Relaxed surfaces of Co2CuTe (P-3m1)

Miller indices refer to the conventional cell with roughly a = 4.0 Å, c = 19.8 Å. A slab's termination, or an adsorbate's site, needn't be the most stable one. Unless it was free, the lattice is the bulk crystal's, which may come from another functional.

A (0001) slab (8 Co, 4 Cu and 4 Te atoms, net moment 16.2 μB), relaxed in r2SCAN with the first 7 atoms held:
16
Lattice="4.0093 0 0 -2.0046 3.4721 0 0 0 30.9363" pbc="T T F"
Co 0 2.315 11.486
Co 2.005 1.157 12.281
Co 0 0 13.075
Co 0 2.315 13.893
Co 2.005 1.157 14.656
Cu 0 0 15.568
Te 0 2.315 16.636
Te 2.005 1.157 7.135
Cu 0 0 8.203
Co 0 2.315 9.111
Co 2.005 1.157 9.879
Co 0 0 10.697
Te 2.005 1.157 20.031
Cu 0 2.315 21.245
Cu 2.005 1.157 22.598
Te 0 2.315 23.799

A (0001) slab (8 Co, 4 Cu and 4 Te atoms, net moment 15.1 μB), relaxed in RPBE with the first 9 atoms held:
16
Lattice="4.0093 0 0 -2.0046 3.4721 0 0 0 31.0705" pbc="T T F"
Te 0 2.315 10.981
Te 2.005 1.157 14.252
Cu 0 0 15.338
Co 0 2.315 16.283
Co 2.005 1.157 17.077
Co 0 0 17.889
Co 0 2.315 18.687
Co 2.005 1.157 19.505
Co 0 0 20.303
Te 2.005 1.157 7.087
Cu 0 2.315 8.34
Cu 2.005 1.157 9.708
Co 0 2.315 21.141
Co 2.005 1.157 21.905
Cu 0 0 22.877
Te 0 2.315 23.977

A (0001) slab (8 Co, 4 Cu and 4 Te atoms, net moment 14.9 μB), relaxed in RPBE with the first 6 atoms held:
16
Lattice="4.0093 0 0 -2.0046 3.4721 0 0 0 31.0705" pbc="T T F"
Te 2.005 1.157 5.837
Cu 0 2.315 7.09
Cu 2.005 1.157 8.458
Te 0 2.315 9.731
Te 2.005 1.157 13.002
Cu 0 0 14.088
Co 0 2.315 15.33
Co 2.005 1.157 15.638
Co 0 0 16.699
Co 0 2.315 17.76
Co 2.005 1.157 18.075
Co 0 0 19.123
Co 0 2.315 20.243
Co 2.005 1.157 20.472
Cu 0 0 21.684
Te 0 2.315 22.897

A (0001) slab (8 Co, 4 Cu and 4 Te atoms, net moment 15.1 μB), relaxed in RPBE with the first 10 atoms held:
16
Lattice="4.0093 0 0 -2.0046 3.4721 0 0 0 31.0705" pbc="T T F"
Te 0 2.315 5.843
Cu 0 0 6.943
Co 2.005 1.157 7.915
Co 0 2.315 8.679
Co 0 0 9.517
Co 2.005 1.157 10.315
Co 0 2.315 11.134
Co 0 0 11.932
Co 2.005 1.157 12.744
Co 0 2.315 13.538
Cu 0 0 14.5
Te 2.005 1.157 15.587
Te 0 2.315 20.909
Cu 2.005 1.157 22.184
Cu 0 2.315 23.539
Te 2.005 1.157 24.812

A (0001) slab with H added as an adsorbate (24 Co, 12 Cu, 1 H and 12 Te atoms, net moment 41.1 μB), relaxed in RPBE with the first 18 atoms held:
49
Lattice="0 6.9443 0 -6.0139 3.4721 0 0 0 31.0705" pbc="T T F"
Te -2.005 1.157 5.837
Te -4.009 4.63 5.837
Te 0 4.63 5.837
Cu -4.009 2.315 7.09
Cu 0 2.315 7.09
Cu -2.005 5.787 7.09
Cu -2.005 1.157 8.458
Cu -4.009 4.63 8.458
Cu 0 4.63 8.458
Te -4.009 2.315 9.731
Te 0 2.315 9.731
Te -2.005 5.787 9.731
Te -2.005 1.157 13.002
Te -4.009 4.63 13.002
Te 0 4.63 13.002
Cu 0 0 14.088
Cu -2.005 3.472 14.088
Cu -4.009 6.944 14.088
Co -0.098 2.371 15.342
Co -1.907 5.843 15.342
Co -4.009 9.146 15.342
Co -4.009 4.63 15.435
Co -2.005 1.157 16.437
Co 0 4.63 16.437
Co -5.879 3.55 16.634
Co -2.139 3.55 16.634
Co -4.009 6.789 16.634
Co -0.148 2.4 17.788
Co -4.009 4.63 17.789
Co -1.857 5.872 17.788
Co -4.009 9.088 17.788
Co -2.005 1.157 18.966
Co -5.866 3.558 19.049
Co -2.153 3.558 19.049
Co 0 4.63 18.966
Co -4.009 6.773 19.049
Co -4.009 4.63 20.133
Co -0.184 2.421 20.252
Co -1.821 5.893 20.252
Co -4.009 9.047 20.252
Co -2.005 1.157 21.493
Co 0 4.63 21.493
Cu -5.682 3.664 21.639
Cu -2.336 3.664 21.639
Cu -4.009 6.561 21.639
H -4.009 4.63 21.721
Te -0.314 2.496 23.03
Te -1.691 5.968 23.03
Te -4.009 8.897 23.03

A (0001) slab with H added as an adsorbate (24 Co, 12 Cu, 1 H and 12 Te atoms, net moment 41.5 μB), relaxed in RPBE with the first 18 atoms held:
49
Lattice="0 6.9443 0 -6.0139 3.4721 0 0 0 31.0705" pbc="T T F"
Te -2.005 1.157 5.837
Te -4.009 4.63 5.837
Te 0 4.63 5.837
Cu -4.009 2.315 7.09
Cu 0 2.315 7.09
Cu -2.005 5.787 7.09
Cu -2.005 1.157 8.458
Cu -4.009 4.63 8.458
Cu 0 4.63 8.458
Te -4.009 2.315 9.731
Te 0 2.315 9.731
Te -2.005 5.787 9.731
Te -2.005 1.157 13.002
Te -4.009 4.63 13.002
Te 0 4.63 13.002
Cu 0 0 14.088
Cu -2.005 3.472 14.088
Cu -4.009 6.944 14.088
Co -4.1 2.374 15.324
Co -1.998 5.679 15.324
Co -5.915 5.844 15.331
Co -2 1.16 15.436
Co -4.003 4.634 16.427
Co -6.007 8.105 16.427
Co -0.13 0.086 16.621
Co -1.995 3.316 16.621
Co -3.863 7.028 16.633
Co -2 1.16 17.799
Co -4.157 2.407 17.768
Co -1.998 5.613 17.768
Co -5.845 5.884 17.774
Co -0.125 0.082 19.014
Co -1.996 3.323 19.014
Co -3.997 4.635 18.964
Co -3.88 7.019 19.045
Co -6.003 8.11 18.964
Co -2.017 8.094 20.119
Co -4.149 2.423 20.232
Co -1.98 5.612 20.232
Co -5.864 5.874 20.248
H -1.134 1.66 21.363
Co -3.983 4.682 21.491
Co -5.955 8.099 21.491
Cu -0.223 0.152 21.578
Cu -1.984 3.203 21.578
Cu -3.676 7.137 21.619
Te -4.138 2.476 22.971
Te -1.93 5.595 22.971
Te -5.582 6.036 23.129

A (0001) slab with H added as an adsorbate (24 Co, 12 Cu, 1 H and 12 Te atoms, net moment 42.7 μB), relaxed in RPBE with the first 18 atoms held:
49
Lattice="0 6.9443 0 -6.0139 3.4721 0 0 0 31.0705" pbc="T T F"
Te -2.005 1.157 5.837
Te -4.009 4.63 5.837
Te 0 4.63 5.837
Cu -4.009 2.315 7.09
Cu 0 2.315 7.09
Cu -2.005 5.787 7.09
Cu -2.005 1.157 8.458
Cu -4.009 4.63 8.458
Cu 0 4.63 8.458
Te -4.009 2.315 9.731
Te 0 2.315 9.731
Te -2.005 5.787 9.731
Te -2.005 1.157 13.002
Te -4.009 4.63 13.002
Te 0 4.63 13.002
Cu 0 0 14.088
Cu -2.005 3.472 14.088
Cu -4.009 6.944 14.088
Co -1.977 5.748 14.937
Co -4.058 9.271 15.149
Co -0.006 2.493 15.393
Co -1.996 8.059 15.618
Co -4.003 4.686 15.76
Co -0.051 4.845 16.183
Co -2.072 3.446 16.563
Co -4.021 7.071 16.656
Co -0.053 0.379 16.906
Co -2.026 5.836 17.315
Co -4.131 2.485 17.53
Co -0.087 2.838 17.824
Co -2.086 1.308 18.044
Co -4.124 4.92 18.202
Co -0.13 5.274 18.682
Co -2.133 3.711 18.936
Co -4.176 7.348 19.046
Co -0.161 0.824 19.419
Co -2.185 6.188 19.702
Co -4.216 2.88 19.929
Co -0.197 3.247 20.268
Co -2.23 1.641 20.439
Co -4.218 5.303 20.615
Co -0.276 5.873 21.099
Cu -2.162 4.096 21.489
Cu -4.394 7.763 21.609
Cu -0.295 1.368 22.04
Te -2.31 6.651 22.551
Te -4.311 3.283 22.674
Te -0.313 3.691 23.327
H -0.314 1.863 23.653

A (0001) slab (24 Co, 12 Cu and 12 Te atoms, net moment 42.5 μB), relaxed in RPBE with the first 18 atoms held:
48
Lattice="0 6.9443 0 -6.0139 3.4721 0 0 0 31.0705" pbc="T T F"
Te -2.005 1.157 5.837
Te -4.009 4.63 5.837
Te 0 4.63 5.837
Cu -4.009 2.315 7.09
Cu 0 2.315 7.09
Cu -2.005 5.787 7.09
Cu -2.005 1.157 8.458
Cu -4.009 4.63 8.458
Cu 0 4.63 8.458
Te -4.009 2.315 9.731
Te 0 2.315 9.731
Te -2.005 5.787 9.731
Te -2.005 1.157 13.002
Te -4.009 4.63 13.002
Te 0 4.63 13.002
Cu 0 0 14.088
Cu -2.005 3.472 14.088
Cu -4.009 6.944 14.088
Co -2.013 5.678 15.319
Co -5.926 5.837 15.315
Co -4.108 9.307 15.319
Co -2.01 8.098 15.445
Co -4.019 4.624 16.395
Co -0.01 4.624 16.395
Co -2.015 3.306 16.632
Co -3.88 7.019 16.63
Co -0.149 7.018 16.632
Co -2.017 5.604 17.761
Co -5.872 5.869 17.758
Co -2.016 8.095 17.825
Co -4.174 9.34 17.761
Co -4.023 4.622 18.921
Co -0.014 4.622 18.921
Co -2.019 3.305 19.048
Co -3.885 7.016 19.047
Co -0.152 7.015 19.048
Co -2.019 5.605 20.225
Co -5.879 5.865 20.222
Co -2.017 8.095 20.159
Co -4.174 9.338 20.225
Co -4.025 4.625 21.409
Co -0.012 4.618 21.409
Cu -2.022 3.145 21.621
Cu -3.742 7.098 21.623
Cu -0.292 7.093 21.621
Te -2.019 5.609 22.963
Te -5.886 5.86 22.958
Te -4.171 9.336 22.963

A (0001) slab with CO added as an adsorbate (1 C, 24 Co, 12 Cu, 1 O and 12 Te atoms, net moment 42.8 μB), relaxed in RPBE with the first 18 atoms held:
50
Lattice="0 6.9443 0 -6.0139 3.4721 0 0 0 31.0705" pbc="T T F"
Te -2.005 1.157 5.837
Te -4.009 4.63 5.837
Te 0 4.63 5.837
Cu -4.009 2.315 7.09
Cu 0 2.315 7.09
Cu -2.005 5.787 7.09
Cu -2.005 1.157 8.458
Cu -4.009 4.63 8.458
Cu 0 4.63 8.458
Te -4.009 2.315 9.731
Te 0 2.315 9.731
Te -2.005 5.787 9.731
Te -2.005 1.157 13.002
Te -4.009 4.63 13.002
Te 0 4.63 13.002
Cu 0 0 14.088
Cu -2.005 3.472 14.088
Cu -4.009 6.944 14.088
Co -3.995 2.307 15.098
Co 0 2.331 15.098
Co -2.019 5.779 15.098
Co -1.974 1.14 16.051
Co -4.04 4.612 16.051
Co 0 4.665 16.051
Co -2.005 3.472 16.496
Co -4.009 6.944 16.496
Co 0 0 16.821
Co -3.936 2.273 17.522
Co 0 2.399 17.522
Co -2.078 5.745 17.522
Co -1.93 1.114 18.611
Co -4.084 4.586 18.611
Co 0 4.716 18.611
Co -2.005 3.472 18.817
Co -4.009 6.944 18.817
Co 0 0 19.291
Co -3.869 2.234 19.916
Co 0 2.477 19.916
Co -2.145 5.706 19.916
Co -1.341 0.774 21.159
Co -4.673 4.246 21.159
Co 0 5.396 21.159
Cu -2.005 3.472 21.283
Cu -4.009 6.944 21.283
Te -3.835 2.214 22.715
Te 0 2.516 22.715
Te -2.179 5.686 22.715
Cu 0 0 23.454
C 0 0 25.311
O 0 0 26.462

A (0001) slab (24 Co, 12 Cu and 12 Te atoms, net moment 43.5 μB), relaxed in RPBE with the first 18 atoms held:
48
Lattice="0 6.9443 0 -6.0139 3.4721 0 0 0 31.0705" pbc="T T F"
Te -2.005 1.157 5.837
Te -4.009 4.63 5.837
Te 0 4.63 5.837
Cu -4.009 2.315 7.09
Cu 0 2.315 7.09
Cu -2.005 5.787 7.09
Cu -2.005 1.157 8.458
Cu -4.009 4.63 8.458
Cu 0 4.63 8.458
Te -4.009 2.315 9.731
Te 0 2.315 9.731
Te -2.005 5.787 9.731
Te -2.005 1.157 13.002
Te -4.009 4.63 13.002
Te 0 4.63 13.002
Cu 0 0 14.088
Cu -2.005 3.472 14.088
Cu -4.009 6.944 14.088
Co -3.994 2.306 15.092
Co 0 2.332 15.092
Co -2.02 5.778 15.092
Co -1.976 1.141 16.012
Co -4.038 4.613 16.012
Co 0 4.663 16.012
Co -2.005 3.472 16.513
Co -4.009 6.944 16.513
Co 0 0 16.797
Co -3.939 2.274 17.517
Co 0 2.396 17.517
Co -2.075 5.746 17.517
Co -1.93 1.114 18.544
Co -4.084 4.586 18.544
Co 0 4.716 18.544
Co -2.005 3.472 18.851
Co -4.009 6.944 18.851
Co 0 0 19.261
Co -3.847 2.221 19.922
Co 0 2.503 19.922
Co -2.167 5.693 19.922
Co -1.415 0.817 21.057
Co -4.599 4.289 21.057
Co 0 5.31 21.057
Cu -2.005 3.472 21.34
Cu -4.009 6.944 21.34
Te -3.859 2.228 22.763
Te 0 2.488 22.763
Te -2.155 5.7 22.763
Cu 0 0 23.092

A (0001) slab with CO added as an adsorbate (1 C, 24 Co, 12 Cu, 1 O and 12 Te atoms, net moment 40.1 μB), relaxed in RPBE with the first 18 atoms held:
50
Lattice="0 6.9443 0 -6.0139 3.4721 0 0 0 31.0705" pbc="T T F"
Te -2.005 1.157 5.837
Te -4.009 4.63 5.837
Te 0 4.63 5.837
Cu -4.009 2.315 7.09
Cu 0 2.315 7.09
Cu -2.005 5.787 7.09
Cu -2.005 1.157 8.458
Cu -4.009 4.63 8.458
Cu 0 4.63 8.458
Te -4.009 2.315 9.731
Te 0 2.315 9.731
Te -2.005 5.787 9.731
Te -2.005 1.157 13.002
Te -4.009 4.63 13.002
Te 0 4.63 13.002
Cu 0 0 14.088
Cu -2.005 3.472 14.088
Cu -4.009 6.944 14.088
Co -4.028 2.362 14.917
Co -2.022 5.733 15.16
Co -5.866 5.687 15.392
Co -2.043 1.179 15.622
Co -5.957 8.069 15.742
Co -3.853 4.476 16.198
Co -0.061 6.891 16.561
Co -3.902 6.858 16.689
Co -1.689 3.227 16.911
Co -3.962 9.222 17.284
Co -1.912 5.57 17.534
Co -5.628 5.448 17.822
Co -1.92 7.94 18.047
Co -5.785 7.859 18.175
Co -3.53 4.192 18.696
Co -5.877 10.171 18.934
Co -3.707 6.583 19.105
Co -1.438 2.937 19.392
Co -3.761 8.887 19.653
Co -1.562 5.324 19.927
Co -5.278 5.132 20.265
Co -5.54 7.483 20.546
Co -1.689 7.686 20.488
Cu -3.25 3.894 21.262
Cu -5.598 9.836 21.433
Cu -3.707 8.155 22.134
Te -0.951 2.597 22.154
Te -2.106 6.061 22.49
Co -4.578 5.565 22.806
Te -4.481 3.163 23.737
C -4.699 6.215 24.427
O -4.793 6.611 25.518

A (0001) slab (24 Co, 12 Cu and 12 Te atoms, net moment 42.8 μB), relaxed in RPBE with the first 18 atoms held:
48
Lattice="0 6.9443 0 -6.0139 3.4721 0 0 0 31.0705" pbc="T T F"
Te -2.005 1.157 5.837
Te -4.009 4.63 5.837
Te 0 4.63 5.837
Cu -4.009 2.315 7.09
Cu 0 2.315 7.09
Cu -2.005 5.787 7.09
Cu -2.005 1.157 8.458
Cu -4.009 4.63 8.458
Cu 0 4.63 8.458
Te -4.009 2.315 9.731
Te 0 2.315 9.731
Te -2.005 5.787 9.731
Te -2.005 1.157 13.002
Te -4.009 4.63 13.002
Te 0 4.63 13.002
Cu 0 0 14.088
Cu -2.005 3.472 14.088
Cu -4.009 6.944 14.088
Co -4.01 2.502 15.446
Co -5.855 5.695 15.447
Co -2.165 5.694 15.448
Co -2.006 1.158 15.512
Co 0.001 4.63 15.512
Co -4.01 4.631 16.599
Co -1.828 3.37 16.69
Co -0.18 6.844 16.69
Co -4.01 7.152 16.69
Co -2.006 1.159 17.938
Co -4.011 2.513 17.892
Co -0.002 4.632 17.936
Co -5.845 5.69 17.893
Co -2.177 5.69 17.893
Co -1.87 3.395 19.13
Co -4.011 4.63 19.13
Co -0.138 6.867 19.13
Co -4.011 7.102 19.13
Co -0.001 4.63 20.308
Co -2.007 8.102 20.314
Co -4.01 2.489 20.364
Co -5.865 5.699 20.365
Co -2.157 5.7 20.365
Co -4.012 4.629 21.635
Cu -1.827 3.374 21.7
Cu -0.177 6.838 21.7
Cu -4.016 7.148 21.699
Te -4.008 2.414 23.044
Te -5.931 5.731 23.045
Te -2.095 5.739 23.045

A (0001) slab with H added as an adsorbate (24 Co, 12 Cu, 1 H and 12 Te atoms, net moment 41.5 μB), relaxed in RPBE with the first 18 atoms held:
49
Lattice="0 6.9443 0 -6.0139 3.4721 0 0 0 31.0705" pbc="T T F"
Te -2.005 1.157 5.837
Te -4.009 4.63 5.837
Te 0 4.63 5.837
Cu -4.009 2.315 7.09
Cu 0 2.315 7.09
Cu -2.005 5.787 7.09
Cu -2.005 1.157 8.458
Cu -4.009 4.63 8.458
Cu 0 4.63 8.458
Te -4.009 2.315 9.731
Te 0 2.315 9.731
Te -2.005 5.787 9.731
Te -2.005 1.157 13.002
Te -4.009 4.63 13.002
Te 0 4.63 13.002
Cu 0 0 14.088
Cu -2.005 3.472 14.088
Cu -4.009 6.944 14.088
Co -5.988 5.74 14.922
Co -2.058 5.83 15.194
Co -4.018 2.549 15.402
Co -6.006 8.057 15.593
Co -2.003 1.27 15.818
Co -4.078 4.926 16.237
Co -0.066 6.936 16.517
Co -2.038 3.69 16.698
Co -4.087 7.417 16.941
Co -0.061 2.413 17.312
Co -2.157 6.084 17.57
Co -4.126 2.922 17.83
Co -0.111 4.842 17.994
Co -2.16 1.589 18.265
Co -4.195 5.391 18.735
Co -0.214 0.285 18.861
Co -2.165 4.04 19.13
Co -4.226 7.809 19.431
Co -0.276 2.714 19.718
Co -2.254 6.496 19.987
Co -4.284 3.453 20.194
Co -0.245 5.151 20.407
Co -2.385 1.969 20.711
Co -0.33 0.582 21.265
Cu -4.46 5.922 21.424
H -1.271 6.066 21.442
Cu -2.383 4.421 21.721
Te -4.548 8.95 22.295
Cu -2.459 7.208 22.633
Te -0.825 2.485 22.829
Te -3.472 5.345 23.937

A (0001) slab (24 Co, 12 Cu and 12 Te atoms, net moment 43.1 μB), relaxed in RPBE with the first 18 atoms held:
48
Lattice="0 6.9443 0 -6.0139 3.4721 0 0 0 31.0705" pbc="T T F"
Te -2.005 1.157 5.837
Te -4.009 4.63 5.837
Te 0 4.63 5.837
Cu -4.009 2.315 7.09
Cu 0 2.315 7.09
Cu -2.005 5.787 7.09
Cu -2.005 1.157 8.458
Cu -4.009 4.63 8.458
Cu 0 4.63 8.458
Te -4.009 2.315 9.731
Te 0 2.315 9.731
Te -2.005 5.787 9.731
Te -2.005 1.157 13.002
Te -4.009 4.63 13.002
Te 0 4.63 13.002
Cu 0 0 14.088
Cu -2.005 3.472 14.088
Cu -4.009 6.944 14.088
Co -2.054 5.774 14.964
Co -3.967 2.355 15.173
Co -5.848 5.698 15.396
Co -0.03 4.637 15.609
Co -1.951 8.067 15.75
Co -3.799 4.567 16.213
Co -3.988 7.019 16.567
Co -5.898 3.411 16.654
Co -1.65 3.326 16.891
Co -1.949 5.772 17.343
Co -3.795 2.338 17.562
Co -5.525 5.604 17.832
Co -5.835 8.092 18.032
Co -1.698 1.099 18.197
Co -3.393 4.429 18.713
Co -3.737 6.934 18.937
Co -5.586 3.408 19.033
Co -1.248 3.211 19.388
Co -1.553 5.711 19.747
Co -3.4 2.215 19.965
Co -5.109 5.49 20.303
Co -5.476 8.006 20.415
Co -1.305 1.016 20.585
Co -2.954 4.321 21.167
Cu -3.339 6.831 21.474
Cu -5.181 3.29 21.574
Cu -0.83 3.097 21.948
Te -1.144 5.594 22.615
Te -3.067 2.096 22.735
Te -4.872 5.426 23.068
